Relaxed structures: Fm-3m Pt(111) on I4/mmm La2BiO2(101)

13 cells of Pt(111) on 3 of La2BiO2(101), with [1-32] along [1-1-1]; the film is strained by +4.5% and −1.8% in the plane and −1.7% along its normal. The learned potential PET-MAD placed the film on the substrate, for up to three pairs of terminations. DFT then relaxed up to 6 Å on each side of the interface, with the rest of the substrate held and the rest of the film rigid, and the same atoms of each slab alone.

The interface (Bi9La18O18Pt78), relaxed in r2SCAN+rVV10:
123
Lattice="2.0289 7.3502 0 -12.1734 0 0 0 0 38.4" pbc="T T F"
O -10.145 6.862 7.258
O -6.088 6.862 7.258
O -2.03 6.862 7.258
La -10.146 0.541 7.677
La -6.089 0.541 7.677
La -2.031 0.541 7.677
La -10.146 5.131 8.939
La -6.088 5.131 8.939
La -2.03 5.131 8.939
O -8.118 6.286 9.217
O -4.06 6.286 9.217
O -0.002 6.286 9.217
Bi -8.118 2.416 9.785
Bi -4.06 2.416 9.785
Bi -0.002 2.416 9.785
O -10.145 5.722 11.159
O -6.087 5.722 11.159
O -2.029 5.722 11.159
La -8.117 6.881 11.589
La -4.059 6.881 11.589
La -0.001 6.881 11.589
La -10.138 3.868 12.81
La -6.094 3.88 12.818
La -2.029 3.886 12.789
O 0.013 5.034 13.043
O -4.067 5.067 13.047
O -8.121 5.07 13.053
Bi -8.107 1.163 14.145
Bi -3.787 1.147 14.223
Bi -0.285 1.161 14.217
O -10.131 4.51 15.049
O -6.1 4.539 15.036
O -2.031 4.524 15.022
La -0.004 5.613 15.366
La -8.111 5.681 15.37
La -4.058 5.651 15.358
O -4.06 3.973 16.873
O -0.009 3.989 16.976
O -8.103 4.095 16.98
La -2.039 2.977 17.056
La -10.127 3.056 17.109
La -6.09 3.056 17.123
Bi -8.124 0.013 17.856
Bi -2.055 6.65 17.99
Bi -10.11 7.05 17.981
Pt -0.118 1.449 19.909
Pt -7.454 1.689 19.878
Pt -0.207 6.969 19.865
Pt -7.931 7.306 19.874
Pt -4.947 0.707 20
Pt -2.643 2.385 19.976
Pt -9.946 2.778 20.032
Pt -5.144 3.395 20.032
Pt -0.323 4.12 19.994
Pt -7.63 4.424 20.044
Pt -2.882 5.062 19.984
Pt -10.125 5.433 20.048
Pt -5.368 6.115 20.065
Pt -8.261 0.205 22.227
Pt -3.339 0.847 22.237
Pt -5.891 1.899 22.249
Pt -1.159 5.412 22.224
Pt -3.687 6.475 22.235
Pt 1.169 7.043 22.208
Pt -10.742 1.323 22.251
Pt -1.017 2.549 22.251
Pt -8.364 3.01 22.282
Pt -3.499 3.669 22.288
Pt -10.869 4.163 22.308
Pt -6.034 4.716 22.31
Pt -8.526 5.866 22.261
Pt -6.603 0.459 24.461
Pt -1.748 1.038 24.451
Pt -9.102 1.566 24.463
Pt -4.257 2.162 24.478
Pt 0.577 2.706 24.491
Pt -6.759 3.271 24.497
Pt -1.902 3.882 24.479
Pt -9.255 4.399 24.483
Pt -4.411 4.997 24.473
Pt 0.425 5.565 24.473
Pt -6.919 6.105 24.485
Pt -2.068 6.699 24.452
Pt -9.414 7.224 24.471
Pt -9.821 0.118 26.674
Pt -4.983 0.683 26.674
Pt -0.145 1.249 26.674
Pt -7.48 1.814 26.674
Pt -2.642 2.38 26.674
Pt -9.977 2.945 26.674
Pt -5.139 3.51 26.674
Pt -0.301 4.076 26.674
Pt -7.636 4.641 26.674
Pt -2.798 5.207 26.674
Pt -10.133 5.772 26.674
Pt -5.295 6.337 26.674
Pt -0.457 6.903 26.674
Pt -8.211 0.35 28.881
Pt -3.373 0.916 28.881
Pt -10.708 1.481 28.881
Pt -5.87 2.046 28.881
Pt -1.032 2.612 28.881
Pt -8.367 3.177 28.881
Pt -3.529 3.743 28.881
Pt -10.864 4.308 28.881
Pt -6.026 4.873 28.881
Pt -1.188 5.439 28.881
Pt -8.523 6.004 28.881
Pt -3.685 6.57 28.881
Pt 1.153 7.135 28.881
Pt -11.442 0.025 31.124
Pt -6.604 0.591 31.124
Pt -1.766 1.156 31.124
Pt -9.101 1.721 31.124
Pt -4.263 2.287 31.124
Pt 0.575 2.852 31.124
Pt -6.76 3.417 31.124
Pt -1.922 3.983 31.124
Pt -9.257 4.548 31.124
Pt -4.419 5.114 31.124
Pt 0.419 5.679 31.124
Pt -6.916 6.245 31.124
Pt -2.078 6.81 31.124

The strained slab of Fm-3m Pt(111) alone (Pt78), relaxed in r2SCAN+rVV10:
78
Lattice="2.0289 7.3502 0 -12.1734 0 0 0 0 25.6" pbc="T T F"
Pt -4.986 0.547 7.287
Pt -0.148 1.114 7.287
Pt -7.485 1.677 7.288
Pt -2.647 2.242 7.287
Pt -9.981 2.809 7.287
Pt -5.142 3.374 7.287
Pt -0.304 3.94 7.288
Pt -7.641 4.503 7.287
Pt -2.802 5.07 7.287
Pt -10.135 5.638 7.287
Pt -5.298 6.201 7.288
Pt -0.461 6.766 7.287
Pt -7.796 7.331 7.287
Pt -8.228 0.221 9.519
Pt -3.389 0.788 9.519
Pt -10.725 1.354 9.519
Pt -5.887 1.918 9.519
Pt -1.048 2.485 9.518
Pt -8.384 3.049 9.519
Pt -3.546 3.615 9.519
Pt -10.88 4.181 9.518
Pt -6.043 4.745 9.519
Pt -1.204 5.312 9.519
Pt -8.54 5.876 9.519
Pt -3.702 6.442 9.519
Pt 1.137 7.008 9.518
Pt -6.624 0.445 11.71
Pt -1.785 1.011 11.71
Pt -9.121 1.576 11.71
Pt -4.282 2.142 11.71
Pt 0.556 2.708 11.71
Pt -6.78 3.272 11.71
Pt -1.941 3.838 11.71
Pt -9.277 4.403 11.71
Pt -4.439 4.969 11.71
Pt 0.4 5.534 11.71
Pt -6.936 6.099 11.71
Pt -2.098 6.665 11.71
Pt -9.433 7.23 11.71
Pt -9.848 0.101 13.905
Pt -5.009 0.667 13.905
Pt -0.171 1.232 13.905
Pt -7.506 1.797 13.905
Pt -2.668 2.363 13.905
Pt -10.004 2.928 13.905
Pt -5.165 3.494 13.905
Pt -0.327 4.059 13.905
Pt -7.663 4.624 13.905
Pt -2.824 5.19 13.905
Pt -10.16 5.755 13.905
Pt -5.321 6.321 13.905
Pt -0.483 6.886 13.905
Pt -8.238 0.333 16.112
Pt -3.399 0.899 16.112
Pt -10.735 1.464 16.112
Pt -5.897 2.03 16.112
Pt -1.058 2.595 16.112
Pt -8.394 3.16 16.112
Pt -3.556 3.726 16.112
Pt -10.891 4.291 16.112
Pt -6.053 4.857 16.112
Pt -1.214 5.422 16.112
Pt -8.55 5.987 16.112
Pt -3.712 6.553 16.112
Pt 1.127 7.118 16.112
Pt -11.469 0.008 18.355
Pt -6.631 0.574 18.355
Pt -1.793 1.139 18.355
Pt -9.128 1.705 18.355
Pt -4.29 2.27 18.355
Pt 0.548 2.835 18.355
Pt -6.787 3.401 18.355
Pt -1.949 3.966 18.355
Pt -9.284 4.532 18.355
Pt -4.446 5.097 18.355
Pt 0.392 5.662 18.355
Pt -6.943 6.228 18.355
Pt -2.105 6.793 18.355

The interface (Bi9La18O18Pt78), relaxed in r2SCAN+rVV10:
123
Lattice="2.0289 7.3502 0 -12.1734 0 0 0 0 36" pbc="T T F"
Bi -8.119 3.016 6.53
Bi -4.061 3.016 6.53
Bi -0.004 3.016 6.53
O -10.143 6.595 6.649
O -6.085 6.595 6.649
O -2.028 6.595 6.649
La -10.143 0.27 6.831
La -6.085 0.27 6.831
La -2.028 0.27 6.831
La -10.144 5.018 8.328
La -6.087 5.018 8.328
La -2.029 5.018 8.328
O -8.115 6.211 8.685
O -4.057 6.211 8.685
O 0.001 6.211 8.685
Bi -8.114 2.225 9.439
Bi -4.057 2.225 9.439
Bi 0.001 2.225 9.439
O -10.143 5.646 10.668
O -6.085 5.646 10.668
O -2.027 5.646 10.668
La -8.116 6.804 10.941
La -4.058 6.804 10.941
La 0 6.804 10.941
La -10.141 4.008 12.316
La -6.085 3.967 12.277
La -2.034 3.98 12.29
O -4.057 5.094 12.65
O -8.107 5.105 12.651
O -0.008 5.117 12.671
Bi -4.007 1.025 13.415
Bi -8.315 1.06 13.415
Bi 0.155 1.07 13.45
O -6.081 4.466 14.562
O -2.049 4.462 14.613
O -10.132 4.58 14.628
La -4.079 5.484 15.125
La -8.074 5.637 15.074
La -0.03 5.589 15.094
La -6.152 2.366 15.819
La -2.02 2.441 15.88
La -10.097 2.584 15.926
O -4.152 3.38 16.237
O -0.006 3.565 16.273
O -8.018 3.677 16.293
Pt -4.745 0.427 18.222
Pt -7.421 4.246 18.242
Pt -4.989 6.149 18.157
Pt -0.184 6.638 18.177
Pt -7.552 7.083 18.179
Pt 0.089 0.845 18.313
Pt -4.702 3.426 18.274
Pt -0.058 3.83 18.339
Pt -2.464 5.091 18.284
Pt -9.877 5.496 18.31
Pt -7.335 1.416 18.423
Pt -2.421 1.968 18.557
Pt -9.806 2.499 18.621
Pt -5.79 4.533 20.44
Pt -5.592 1.749 20.52
Pt -3.203 0.495 20.643
Pt -0.752 2.269 20.624
Pt -3.253 3.463 20.621
Pt -10.632 3.993 20.631
Pt -0.951 5.089 20.574
Pt -8.302 5.608 20.558
Pt -3.5 6.262 20.573
Pt 1.33 6.777 20.61
Pt -6.007 7.301 20.611
Pt -10.529 1.003 20.662
Pt -8.095 2.829 20.652
Pt -6.364 0.255 22.793
Pt -1.534 0.791 22.817
Pt -8.867 1.344 22.822
Pt -4.031 1.928 22.803
Pt -11.359 2.475 22.823
Pt -6.495 3.065 22.786
Pt -1.691 3.61 22.828
Pt -9.023 4.168 22.827
Pt -4.204 4.765 22.786
Pt 0.639 5.305 22.816
Pt -6.686 5.845 22.783
Pt -1.863 6.419 22.815
Pt -9.184 6.967 22.829
Pt -4.751 0.446 25.007
Pt 0.087 1.012 25.007
Pt -7.248 1.577 25.007
Pt -2.41 2.142 25.007
Pt -9.745 2.708 25.007
Pt -4.907 3.273 25.007
Pt -0.069 3.838 25.007
Pt -7.404 4.404 25.007
Pt -2.566 4.969 25.007
Pt -9.901 5.535 25.007
Pt -5.063 6.1 25.007
Pt -0.225 6.665 25.007
Pt -7.56 7.231 25.007
Pt -7.979 0.113 27.213
Pt -3.141 0.678 27.213
Pt -10.476 1.244 27.213
Pt -5.638 1.809 27.213
Pt -0.8 2.374 27.213
Pt -8.135 2.94 27.213
Pt -3.297 3.505 27.213
Pt -10.632 4.071 27.213
Pt -5.794 4.636 27.213
Pt -0.956 5.202 27.213
Pt -8.291 5.767 27.213
Pt -3.453 6.332 27.213
Pt 1.385 6.898 27.213
Pt -6.372 0.353 29.457
Pt -1.534 0.919 29.457
Pt -8.869 1.484 29.457
Pt -4.031 2.049 29.457
Pt -11.366 2.615 29.457
Pt -6.528 3.18 29.457
Pt -1.69 3.746 29.457
Pt -9.025 4.311 29.457
Pt -4.187 4.876 29.457
Pt 0.651 5.442 29.457
Pt -6.684 6.007 29.457
Pt -1.846 6.573 29.457
Pt -9.181 7.138 29.457
